Relaxed structures from a DFT study of an O vacancy near the interface of Al2O3 on GaN(0001)

They can include metastable forms and reference structures, such as a clean host or a free molecule. Learned potentials proposed many of the starting structures, and made any amorphous part.

A periodic cell (Al52Ga75H4N75O78), relaxed in r2SCAN:
284
Lattice="11.4785 0 0 -0.4415 11.47 0 -0.3313 -0.3754 23.6772" pbc="T T T"
N 3.457 0.903 0.001
N 5.63 3.246 0.012
N 8.766 2.464 0.138
N 2.542 4.014 0.059
N 10.975 4.791 0.121
N 7.89 5.504 0.06
N 0.804 10.095 0.055
N 6.559 0.176 0.244
N 0.358 1.694 0.2
N 4.77 6.264 0.203
N 6.99 8.554 0.168
N 3.923 9.365 0.196
N 1.705 7.068 0.26
N 10.072 7.841 0.294
N 9.176 10.892 0.273
Ga 5.187 1.49 0.692
Ga 2.182 2.207 0.695
Ga 7.383 3.749 0.7
Ga 2.57 10.636 0.74
Ga 10.504 3.015 0.776
Ga 4.325 4.465 0.753
Ga 1.249 5.246 0.791
Ga 9.603 6.01 0.806
Ga 6.578 6.752 0.785
Ga 3.501 7.578 0.827
Ga 0.368 8.362 0.838
Ga 5.686 9.827 0.824
Ga 10.982 11.347 0.799
Ga 8.32 0.731 0.854
Ga 8.707 9.088 0.887
N 5.205 1.442 2.682
N 2.128 2.205 2.675
N 10.519 2.974 2.729
N 7.415 3.731 2.696
N 4.321 4.487 2.722
N 1.244 5.264 2.741
N 6.549 6.787 2.747
N 2.556 10.624 2.712
N 10.966 11.377 2.745
N 8.305 0.691 2.783
N 9.631 6.018 2.759
N 3.453 7.563 2.767
N 0.37 8.33 2.775
N 8.741 9.092 2.813
N 5.665 9.855 2.767
Ga 3.446 0.938 3.339
Ga 5.655 3.216 3.338
Ga 6.524 0.183 3.37
Ga 0.371 1.699 3.356
Ga 8.743 2.483 3.374
Ga 2.562 3.976 3.358
Ga 10.96 4.751 3.383
Ga 7.859 5.5 3.368
Ga 4.778 6.27 3.356
Ga 1.688 7.042 3.391
Ga 10.075 7.804 3.39
Ga 6.971 8.569 3.405
Ga 3.885 9.359 3.369
Ga 0.811 10.113 3.397
Ga 9.194 10.885 3.399
N 6.527 0.176 5.323
N 3.433 0.93 5.304
N 0.355 1.688 5.319
N 8.746 2.463 5.335
N 5.653 3.218 5.303
N 2.55 3.977 5.32
N 10.951 4.743 5.339
N 7.86 5.509 5.323
N 4.772 6.282 5.314
N 1.674 7.033 5.343
N 10.071 7.8 5.345
N 3.879 9.351 5.325
N 0.793 10.098 5.345
N 9.19 10.876 5.35
N 6.975 8.582 5.352
Ga 5.195 1.441 5.946
Ga 4.324 4.493 5.924
Ga 3.446 7.559 5.941
Ga -0.081 -0.091 5.98
Ga 8.293 0.675 5.965
Ga 2.113 2.195 5.966
Ga 10.514 2.959 5.973
Ga 7.413 3.731 5.957
Ga 1.232 5.25 5.979
Ga 9.621 6.014 5.964
Ga 6.541 6.788 5.95
Ga 0.355 8.312 5.98
Ga 8.753 9.085 5.969
Ga 5.645 9.865 5.959
Ga 2.554 10.621 5.965
N -0.076 -0.108 7.937
N 8.287 0.659 7.924
N 5.176 1.44 7.897
N 2.098 2.188 7.93
N 10.512 2.947 7.937
N 7.409 3.73 7.914
N 4.316 4.502 7.871
N 9.612 6.004 7.919
N 6.55 6.804 7.9
N 3.439 7.558 7.891
N 0.353 8.294 7.941
N 8.767 9.08 7.921
N 5.638 9.876 7.911
N 2.537 10.611 7.918
N 1.217 5.241 7.951
Ga 8.734 2.442 8.54
Ga 5.627 3.221 8.508
Ga 2.574 3.968 8.533
Ga 4.778 6.287 8.487
Ga 1.694 7.03 8.547
Ga 6.98 8.607 8.512
Ga 3.872 9.345 8.527
Ga 6.504 0.196 8.568
Ga 3.424 0.916 8.565
Ga 0.341 1.661 8.597
Ga 10.91 4.737 8.582
Ga 7.848 5.517 8.56
Ga 10.062 7.773 8.566
Ga 0.789 10.073 8.587
Ga 9.192 10.869 8.566
N 5.607 3.237 10.442
N 4.795 6.305 10.412
N 6.991 8.659 10.448
N 6.46 0.249 10.531
N 3.383 0.899 10.524
N 8.725 2.441 10.483
N 2.599 3.96 10.495
N 7.821 5.518 10.531
N 1.725 6.989 10.527
N 10.061 7.735 10.526
N 3.862 9.351 10.469
N 9.21 10.876 10.516
N 0.322 1.628 10.582
N 10.88 4.729 10.571
N 0.791 10.004 10.562
Ga 7.371 3.706 11.035
Ga 1.23 5.191 11.021
Ga 2.099 2.195 11.144
Ga 10.461 2.911 11.137
Ga 4.365 4.554 11.082
Ga 6.521 6.858 11.075
Ga 3.504 7.566 11.087
Ga 0.362 8.189 11.139
Ga 8.774 9.099 11.073
Ga 5.631 9.908 11.071
Ga 8.268 0.657 11.173
Ga 5.098 1.521 11.19
Ga 2.542 10.578 11.162
Ga 9.541 6.004 11.288
Ga -0.516 11.283 11.257
H 8.326 0.574 12.702
O 6.634 7.385 12.832
O 7.242 3.34 12.854
O 4.739 4.803 12.93
O 1.141 4.982 12.862
O 3.893 7.497 12.886
O 9.114 8.967 12.927
O 5.357 9.957 12.893
O 4.598 2.03 12.958
O 1.761 2.365 12.967
O 0.271 7.748 13.041
O 10.359 2.956 13.092
O 2.577 10.726 13.051
O -0.272 10.809 13.094
O 9.087 6.137 13.164
Al 8.171 7.664 13.692
Al 5.534 3.343 13.756
Al 0.491 3.545 13.785
Al 5.326 8.338 13.818
Al 8.655 2.917 13.864
Al 10.689 9.01 13.852
Al 4.001 6.083 13.958
Al 0.888 6.339 13.973
Al 4.155 10.769 13.964
Al 1.192 11.063 14.227
Al 2.908 2.305 14.345
O 8.546 1.323 14.711
O 2.436 6.243 14.828
O -0.234 5.195 14.872
O 7.017 8.633 14.856
O 5.433 0.477 14.968
O 4.045 3.569 14.994
Al 9.393 5.721 14.964
O 5.155 6.835 15.026
O 4.245 9.334 14.992
O 0.604 9.492 15.019
O 2.959 0.66 15.129
O 9.75 7.671 15.091
O 6.605 2.978 15.204
O 8.928 4.019 15.153
O 1.297 2.883 15.255
Al 10.012 0.654 15.411
O 9.465 10.347 15.48
Al 6.907 1.174 15.583
O 7.57 5.97 15.647
O 0.405 0.385 15.662
Al 7.906 9.636 16.031
Al 6.523 7.32 16.139
Al 7.406 4.249 16.247
Al -0.351 10.177 16.284
Al 4.386 0.779 16.505
O 7.165 11.107 16.542
Al 2.462 6.777 16.615
O 10.265 1.769 16.716
Al 0.654 2.055 16.749
Al 4.212 3.971 16.725
Al -0.03 5.178 16.693
Al 3.89 8.946 16.674
O 9.778 5.827 16.941
O 0.743 6.683 16.913
Al 9.715 7.625 17.058
O 8.028 8.235 17.082
O 6.032 1.421 17.186
O 3.71 2.346 17.304
O 5.855 4.514 17.305
O 3.132 5.232 17.43
O 5.413 8.072 17.353
O 3.867 10.665 17.381
O 0.274 3.686 17.523
O 10.627 9.112 17.517
O 8.433 3.873 17.75
Al 9.377 2.465 18.05
Al 6.991 0.329 18.082
O 1.353 1.414 18.253
O 8.416 1.125 18.695
Al 9.071 5.382 18.689
O 9.735 7.244 18.976
Al 5.136 7.642 19.046
O 1.911 10.043 18.973
Al 3.446 2.383 19.071
Al 5.926 4.641 19.136
O 5.75 10.761 19.233
Al 10.206 9.305 19.257
Al 3.765 10.536 19.278
Al 1.518 0.059 19.391
O 10.463 2.242 19.433
Al 0.347 3.436 19.362
O 10.705 4.956 19.43
Al 2.944 5.349 19.362
O 4.697 5.973 19.399
O 8.61 10.158 19.43
O -0.655 11.03 19.36
O 2.216 3.664 19.471
O 1.665 6.616 19.495
O 3.788 8.652 19.498
Al 9.807 0.508 19.683
O 3.403 0.724 19.685
O 4.931 3.26 19.68
O 7.546 5.226 19.7
Al 1.958 8.422 19.699
Al -0.166 6.662 19.81
Al 6.999 9.748 19.909
O 6.531 8.1 19.967
O 0.128 8.502 20.059
O 1.526 -0.163 21.282
O 0.529 3.591 21.296
O 3.067 5.183 21.322
O 3.892 10.59 21.321
O 9.323 0.654 21.419
O 6.762 2.073 21.379
O 10.791 6.312 21.547
O 2.009 8.609 21.539
O 3.486 2.337 21.609
Al 5.291 2.955 21.604
O 8.969 3.866 21.59
O 5.832 4.775 21.591
Al 3.2 0.494 21.698
Al 7.614 5.142 21.664
O 8.043 6.926 21.739
O 10.018 9.266 21.694
O 7.194 9.795 21.677
Al 2.26 3.665 21.816
O 4.86 7.631 21.793
Al 0.511 9.627 21.793
Al 8.367 2.149 21.937
Al 10.621 4.514 21.91
Al 6.644 8.072 21.899
Al 4.503 5.898 22.018
Al 3.659 8.977 22.002
Al 9.652 7.524 22.148
Al 8.751 10.485 22.128
H 6.261 -0.229 22.9
H 0.018 1.288 22.855
H 1.381 6.736 22.916

A periodic cell (Al52Ga75H4N75O78, charge +1, net moment 1 μB), relaxed in r2SCAN:
284
Lattice="11.4785 0 0 -0.4415 11.47 0 -0.3313 -0.3754 23.6772" pbc="T T T"
N 7.844 5.48 0.039
N 0.781 10.066 0.033
N 8.73 2.439 0.108
N 2.517 3.985 0.089
N 10.939 4.772 0.14
N 6.946 8.537 0.146
N 6.53 0.157 0.232
N 0.326 1.67 0.191
N 4.734 6.245 0.16
N 3.899 9.347 0.207
N 1.674 7.044 0.256
N 10.028 7.818 0.293
N 9.141 10.866 0.282
Ga 5.15 1.467 0.674
Ga 2.149 2.173 0.703
Ga 7.344 3.718 0.673
Ga 2.531 10.608 0.748
Ga 8.292 0.716 0.849
Ga 10.463 2.992 0.77
Ga 4.303 4.451 0.754
Ga 1.214 5.225 0.807
Ga 9.561 5.99 0.808
Ga 6.539 6.735 0.77
Ga 3.47 7.552 0.823
Ga 0.328 8.337 0.833
Ga 5.663 9.815 0.834
Ga 10.953 11.319 0.792
Ga 8.668 9.065 0.887
N 5.177 1.434 2.665
N 2.105 2.191 2.675
N 10.494 2.962 2.723
N 7.387 3.719 2.675
N 4.3 4.481 2.717
N 1.22 5.253 2.749
N 6.519 6.778 2.732
N 2.531 10.614 2.712
N 10.945 11.365 2.737
N 8.28 0.684 2.777
N 9.601 6.007 2.757
N 3.429 7.552 2.759
N 0.345 8.321 2.769
N 8.713 9.082 2.81
N 5.641 9.848 2.769
Ga 3.425 0.928 3.343
Ga 5.633 3.207 3.333
Ga 6.5 0.18 3.367
Ga 0.346 1.688 3.356
Ga 8.719 2.477 3.368
Ga 2.541 3.967 3.36
Ga 10.933 4.74 3.384
Ga 7.829 5.49 3.359
Ga 4.754 6.263 3.36
Ga 1.664 7.035 3.393
Ga 10.049 7.795 3.387
Ga 6.947 8.559 3.405
Ga 3.86 9.348 3.37
Ga 0.786 10.104 3.399
Ga 9.171 10.877 3.394
N 6.511 0.181 5.319
N 3.42 0.935 5.309
N 0.343 1.692 5.319
N 8.734 2.468 5.328
N 5.638 3.222 5.299
N 2.536 3.981 5.324
N 10.937 4.745 5.342
N 7.841 5.513 5.315
N 4.752 6.286 5.316
N 1.657 7.038 5.344
N 10.057 7.806 5.34
N 6.96 8.585 5.349
N 3.859 9.353 5.325
N 0.778 10.104 5.347
N 9.178 10.881 5.346
Ga 5.183 1.447 5.949
Ga 4.31 4.496 5.927
Ga 6.523 6.793 5.945
Ga 3.424 7.564 5.948
Ga 11.385 -0.084 5.985
Ga 8.282 0.681 5.958
Ga 2.099 2.2 5.971
Ga 10.502 2.961 5.974
Ga 7.402 3.734 5.951
Ga 1.219 5.257 5.984
Ga 9.605 6.022 5.957
Ga 0.339 8.318 5.981
Ga 8.74 9.091 5.966
Ga 5.627 9.869 5.951
Ga 2.539 10.627 5.97
N -0.077 -0.085 7.947
N 8.286 0.676 7.918
N 5.176 1.458 7.906
N 2.095 2.208 7.943
N 10.514 2.957 7.942
N 7.414 3.742 7.909
N 4.313 4.513 7.88
N 9.605 6.028 7.911
N 6.535 6.82 7.893
N 3.419 7.575 7.903
N 0.345 8.318 7.939
N 8.763 9.099 7.92
N 5.625 9.888 7.902
N 2.53 10.635 7.926
N 1.213 5.262 7.963
Ga 8.737 2.455 8.543
Ga 5.637 3.242 8.506
Ga 2.569 3.99 8.541
Ga 7.841 5.537 8.541
Ga 4.764 6.307 8.482
Ga 6.974 8.626 8.499
Ga 3.861 9.365 8.53
Ga 6.509 0.202 8.552
Ga 3.423 0.938 8.568
Ga 0.345 1.68 8.616
Ga 10.898 4.755 8.57
Ga 1.669 7.059 8.571
Ga 10.063 7.796 8.57
Ga 0.784 10.09 8.6
Ga 9.19 10.89 8.563
N 4.778 6.334 10.411
N 6.988 8.688 10.432
N 6.483 0.252 10.517
N 3.409 0.946 10.544
N 8.747 2.46 10.493
N 5.643 3.268 10.453
N 2.602 3.995 10.521
N 10.863 4.761 10.55
N 7.812 5.551 10.504
N 10.07 7.775 10.529
N 3.851 9.38 10.474
N 9.217 10.914 10.513
N 0.35 1.662 10.634
N 1.685 7.034 10.567
N 0.795 10.04 10.572
Ga 7.417 3.743 11.038
Ga 1.206 5.225 11.013
Ga 6.514 6.89 11.043
Ga 5.157 1.53 11.126
Ga 10.479 2.955 11.148
Ga 4.385 4.58 11.071
Ga 3.478 7.593 11.079
Ga 8.774 9.134 11.057
Ga 5.625 9.921 11.07
Ga 8.282 0.676 11.185
Ga 2.119 2.231 11.162
Ga 0.337 8.259 11.239
Ga 2.539 10.617 11.176
Ga -0.074 -0.173 11.278
Ga 9.527 6.05 11.254
H 8.278 0.603 12.719
O 1.038 4.993 12.848
O 6.576 7.429 12.798
O 7.4 3.441 12.89
O 4.798 4.801 12.93
O 3.833 7.512 12.888
O 9.077 9.032 12.893
O 5.297 9.967 12.892
O 4.817 2.053 12.958
O 1.974 2.425 13.093
O 10.476 3.002 13.107
O 8.992 6.204 13.099
O -0.256 10.801 13.096
O 2.562 10.885 13.051
O 0.242 7.921 13.169
Al 8.119 7.758 13.629
Al 5.75 3.439 13.754
Al 0.645 3.486 13.784
Al 5.286 8.353 13.797
Al 8.814 2.962 13.915
Al 4.024 6.087 13.915
Al 0.828 6.406 13.91
Al 10.557 9.274 14.032
Al 4.13 10.798 13.977
Al 3.416 2.158 14.107
Al 1.577 -0.206 14.267
O 8.7 1.381 14.741
O 2.431 6.042 14.722
O 6.945 8.657 14.838
O -0.383 5.535 14.861
Al 9.302 5.839 14.855
O 5.558 0.449 14.955
O 4.222 3.494 15.018
O 5.134 6.859 14.988
O 4.159 9.343 14.996
O 3.119 0.7 15.127
O 0.445 1.032 15.076
O 9.53 7.716 15.109
O 6.741 3.012 15.239
O 9.095 4.078 15.226
O 0.692 9.785 15.24
O 9.466 10.295 15.196
Al 10.183 0.547 15.334
O 1.251 3.548 15.526
Al 7.061 1.163 15.561
O 7.53 5.94 15.657
Al 7.978 9.652 15.915
Al 6.479 7.326 16.104
Al 2.151 5.099 16.196
Al 7.557 4.237 16.348
Al 4.532 0.749 16.493
O 7.272 11.109 16.522
Al -0.361 4.947 16.593
Al 0.6 1.999 16.681
Al 3.946 9.087 16.688
Al 4.588 3.697 16.769
O 10.352 1.305 16.89
Al 0.904 9.263 16.886
Al 9.534 7.635 17.045
O 9.68 5.881 17.055
O 0.947 5.952 17.06
O 7.897 8.308 17.1
O 6.17 1.428 17.157
O 3.84 2.194 17.298
O 5.228 7.986 17.308
O 6.044 4.448 17.427
O 3.369 4.84 17.396
O 10.76 8.851 17.438
O 3.976 10.7 17.448
O -0.209 3.451 17.57
O 8.566 3.791 17.806
Al 7.169 0.366 18.063
O 1.505 1.328 18.078
Al 9.632 2.423 18.052
O 1.569 9.817 18.457
O 8.504 1.178 18.765
Al 9.049 5.344 18.759
Al 3.281 2.276 18.968
Al 5.041 7.63 19.039
O 9.688 7.269 19.082
Al 1.514 -0.049 19.224
Al 10.236 9.224 19.172
O 5.899 10.789 19.221
O 2.075 3.611 19.333
Al 5.884 4.616 19.251
Al 2.906 5.251 19.299
O 3.715 8.779 19.348
O 8.659 10.098 19.341
O -0.636 10.95 19.312
O 4.614 5.97 19.373
Al 4.088 10.625 19.362
Al 0.261 3.452 19.46
O 10.674 4.945 19.513
O 1.681 6.605 19.493
O 3.37 0.559 19.604
O 10.587 2.121 19.571
Al 9.853 0.443 19.686
O 4.782 3.233 19.655
O 7.53 5.195 19.733
Al 1.94 8.392 19.675
Al -0.18 6.64 19.846
Al 7.088 9.663 19.848
O 6.464 8.071 19.906
O 0.14 8.483 20.099
O 1.57 -0.309 21.14
O 6.718 2.072 21.338
O 0.522 3.615 21.346
O 3.042 5.079 21.276
O 3.978 10.58 21.311
O 9.292 0.59 21.414
O 3.388 2.252 21.548
O 5.785 4.75 21.499
O 2.051 8.63 21.484
Al 5.218 2.909 21.556
O 8.951 3.838 21.594
O 10.787 6.312 21.588
O 7.214 9.728 21.62
Al 3.156 0.424 21.678
Al 7.588 5.109 21.671
O 8 6.902 21.728
O 4.808 7.615 21.725
O 10.003 9.239 21.715
Al 0.471 9.563 21.767
Al 8.337 2.107 21.893
Al 2.225 3.616 21.88
Al 10.591 4.513 21.939
Al 6.609 8.044 21.882
Al 4.447 5.866 21.973
Al 3.663 8.98 22.041
Al 9.609 7.507 22.143
Al 8.735 10.446 22.143
H -0.028 1.278 22.846
H 6.236 -0.25 22.888
H 1.337 6.693 22.913
N 5.248 2.848 23.646
N 3.084 0.487 23.65

A periodic cell (Al52Ga75H4N75O78, charge +1, net moment 1 μB), relaxed in r2SCAN:
284
Lattice="11.4785 0 0 -0.4415 11.47 0 -0.3313 -0.3754 23.6772" pbc="T T T"
N 7.858 5.491 0.04
N 0.79 10.079 0.031
N 8.74 2.45 0.114
N 2.527 3.997 0.058
N 10.952 4.778 0.127
N 6.532 0.165 0.233
N 0.332 1.682 0.191
N 4.747 6.26 0.175
N 6.951 8.552 0.155
N 3.895 9.353 0.193
N 1.679 7.054 0.257
N 10.033 7.834 0.306
N 9.154 10.889 0.275
Ga 5.151 1.475 0.669
Ga 2.154 2.191 0.695
Ga 7.351 3.731 0.678
Ga 4.307 4.459 0.749
Ga 10.472 3.003 0.778
Ga 1.226 5.231 0.799
Ga 9.572 5.998 0.81
Ga 6.553 6.745 0.781
Ga 3.474 7.562 0.83
Ga 0.336 8.349 0.839
Ga 5.658 9.824 0.835
Ga 2.536 10.619 0.75
Ga 10.963 11.332 0.8
Ga 8.294 0.725 0.854
Ga 8.673 9.088 0.892
N 5.175 1.436 2.66
N 2.104 2.197 2.668
N 10.493 2.967 2.727
N 7.387 3.724 2.675
N 4.299 4.484 2.711
N 1.221 5.256 2.743
N 6.523 6.782 2.738
N 2.531 10.615 2.711
N 10.945 11.368 2.741
N 8.279 0.686 2.779
N 9.603 6.01 2.759
N 3.429 7.555 2.763
N 0.344 8.323 2.773
N 8.711 9.088 2.813
N 5.638 9.849 2.768
Ga 3.422 0.931 3.341
Ga 5.631 3.209 3.333
Ga 6.498 0.18 3.369
Ga 0.346 1.692 3.358
Ga 8.716 2.48 3.373
Ga 2.541 3.97 3.362
Ga 10.934 4.745 3.39
Ga 7.831 5.492 3.368
Ga 4.755 6.265 3.364
Ga 1.663 7.036 3.397
Ga 10.047 7.799 3.395
Ga 6.945 8.563 3.414
Ga 3.86 9.35 3.379
Ga 0.785 10.105 3.406
Ga 9.169 10.88 3.404
N 6.505 0.173 5.321
N 3.411 0.927 5.302
N 0.334 1.685 5.318
N 8.724 2.464 5.331
N 5.632 3.217 5.296
N 2.529 3.976 5.324
N 10.929 4.744 5.345
N 7.833 5.509 5.322
N 4.748 6.282 5.32
N 1.651 7.035 5.347
N 10.046 7.801 5.348
N 3.855 9.347 5.331
N 0.769 10.095 5.349
N 6.951 8.579 5.358
N 9.168 10.872 5.351
Ga 5.174 1.441 5.944
Ga 4.305 4.491 5.93
Ga 11.374 -0.093 5.99
Ga 8.275 0.675 5.965
Ga 2.091 2.192 5.97
Ga 10.493 2.956 5.975
Ga 7.393 3.731 5.962
Ga 1.211 5.253 5.988
Ga 9.595 6.017 5.971
Ga 6.517 6.788 5.963
Ga 3.419 7.557 5.956
Ga 0.329 8.31 5.992
Ga 8.728 9.084 5.985
Ga 5.622 9.862 5.968
Ga 2.53 10.619 5.971
N -0.098 -0.108 7.946
N 8.277 0.663 7.92
N 5.16 1.445 7.892
N 2.08 2.188 7.936
N 10.499 2.946 7.938
N 7.397 3.734 7.919
N 4.304 4.504 7.88
N 9.585 6.014 7.925
N 6.523 6.808 7.914
N 3.41 7.564 7.911
N 8.738 9.081 7.94
N 5.616 9.876 7.922
N 2.514 10.616 7.921
N 1.199 5.254 7.964
N 0.327 8.3 7.951
Ga 8.722 2.443 8.547
Ga 5.619 3.221 8.512
Ga 2.556 3.972 8.527
Ga 4.752 6.294 8.498
Ga 6.954 8.608 8.54
Ga 3.845 9.355 8.539
Ga 6.496 0.203 8.555
Ga 3.413 0.916 8.565
Ga 0.323 1.658 8.61
Ga 10.883 4.741 8.573
Ga 7.824 5.523 8.575
Ga 1.662 7.048 8.581
Ga 10.041 7.781 8.592
Ga 0.768 10.076 8.604
Ga 9.171 10.87 8.583
N 4.76 6.316 10.432
N 6.467 0.266 10.507
N 3.392 0.903 10.524
N 8.726 2.444 10.49
N 5.614 3.235 10.451
N 2.586 3.968 10.491
N 10.851 4.739 10.55
N 6.946 8.661 10.491
N 3.831 9.372 10.486
N 9.186 10.874 10.534
N 0.314 1.623 10.607
N 7.791 5.532 10.552
N 1.687 7.021 10.584
N 10.037 7.75 10.55
N 0.773 10.015 10.57
Ga 1.201 5.198 10.989
Ga 2.102 2.188 11.119
Ga 10.459 2.925 11.14
Ga 7.381 3.708 11.057
Ga 4.361 4.544 11.054
Ga 6.484 6.862 11.108
Ga 3.479 7.591 11.095
Ga 8.739 9.102 11.11
Ga 5.596 9.954 11.056
Ga 8.261 0.665 11.195
Ga 5.113 1.511 11.181
Ga 0.311 8.236 11.239
Ga 2.506 10.599 11.197
Ga 9.523 6.016 11.291
Ga -0.541 11.261 11.287
H 8.282 0.588 12.728
O 1.046 4.975 12.822
O 7.323 3.336 12.881
O 4.828 4.772 12.901
O 6.526 7.356 12.915
O 3.965 7.562 12.913
O 5.272 10.136 12.882
O 4.711 1.933 13.001
O 1.881 2.373 12.957
O 8.988 8.944 12.951
O 10.427 2.989 13.099
O 0.181 7.845 13.133
O -0.307 10.687 13.095
O 2.493 10.799 13.076
O 9.054 6.123 13.171
Al 0.61 3.467 13.714
Al 8.112 7.619 13.716
Al 5.295 8.567 13.738
Al 5.642 3.3 13.761
Al 8.753 2.938 13.914
Al 4.104 6.071 13.86
Al 0.875 6.387 13.868
Al 4.06 11.026 14.001
Al 10.499 9.196 14.052
Al 1.089 11.062 14.287
Al 3 2.324 14.363
O 2.474 6.191 14.615
O 8.696 1.358 14.767
O -0.182 5.437 14.945
O 6.832 8.614 14.899
O 5.612 0.469 15.041
O 4.188 3.551 14.985
Al 9.467 5.771 14.954
O 4.193 9.436 14.988
O 3.186 0.674 15.135
O 9.537 7.674 15.127
O 0.484 0.74 15.209
O 6.712 2.995 15.234
O 1.486 3.09 15.242
O 8.995 4.095 15.178
O 0.685 9.531 15.208
O 9.415 10.284 15.223
Al 10.199 0.546 15.383
O 4.822 6.649 15.39
Al 7.081 1.198 15.611
O 7.529 6.004 15.742
Al 7.918 9.662 15.925
Al 6.417 7.317 16.196
Al 7.475 4.265 16.292
Al 2.942 6.622 16.274
Al 4.566 0.881 16.518
Al 0.729 2.099 16.597
O 7.274 11.12 16.583
O 10.402 1.689 16.739
Al 4.35 3.964 16.708
Al 0.15 5.4 16.7
O 1.142 7.009 16.747
Al 4.076 9.232 16.699
Al 0.782 8.85 16.819
O 9.931 5.932 17.012
Al 9.459 7.639 17.061
O 7.852 8.326 17.119
O 6.196 1.483 17.232
O 3.836 2.372 17.29
O 5.929 4.511 17.38
O 3.204 5.228 17.359
O 5.283 8.102 17.406
O 10.613 8.903 17.433
O 0.328 3.819 17.474
O 4.013 10.798 17.489
O 8.557 3.903 17.753
Al 9.53 2.49 18.003
Al 7.166 0.383 18.1
O 1.542 1.385 18.055
O 1.556 9.675 18.274
O 8.546 1.198 18.727
Al 9.084 5.384 18.735
Al 3.346 2.309 18.993
Al 1.573 -0.078 19.067
O 9.626 7.239 19.076
Al 5.053 7.682 19.124
Al 10.239 9.314 19.134
Al 5.901 4.624 19.207
O -0.599 11.021 19.218
Al 0.365 3.536 19.34
Al 2.92 5.327 19.349
O 5.927 10.818 19.278
O 10.622 2.25 19.398
O 2.198 3.662 19.39
O 4.638 6.001 19.39
O 1.616 6.609 19.428
O 3.71 8.82 19.397
O 8.687 10.166 19.387
Al 4.127 10.658 19.402
O 10.707 4.984 19.476
O 3.385 0.559 19.563
Al 1.916 8.41 19.633
Al 9.929 0.541 19.662
O 4.853 3.235 19.68
O 7.54 5.203 19.715
Al -0.238 6.683 19.88
O 6.499 8.111 19.948
Al 7.126 9.698 19.885
O 0.107 8.513 20.054
O 1.151 11.126 21.07
O 6.749 2.062 21.343
O 0.541 3.639 21.289
O 3.044 5.152 21.293
O 3.973 10.601 21.326
O 9.378 0.657 21.393
O 3.403 2.257 21.52
O 5.801 4.767 21.526
O 2.031 8.603 21.457
Al 5.255 2.919 21.562
O 8.966 3.854 21.578
O 10.774 6.329 21.596
O 7.249 9.768 21.65
Al 3.139 0.434 21.671
Al 7.599 5.129 21.663
O 8.007 6.922 21.736
O 4.819 7.635 21.717
O 10.028 9.261 21.726
Al 2.242 3.639 21.836
Al 0.479 9.574 21.767
Al 8.36 2.134 21.91
Al 10.612 4.512 21.924
Al 6.626 8.077 21.905
Al 4.474 5.885 21.998
Al 3.644 8.983 22.024
Al 8.779 10.496 22.132
Al 9.606 7.533 22.165
H -0.031 1.291 22.847
H 6.242 -0.243 22.89
H 1.349 6.707 22.914
N 3.079 0.498 23.639
N 5.257 2.856 23.64
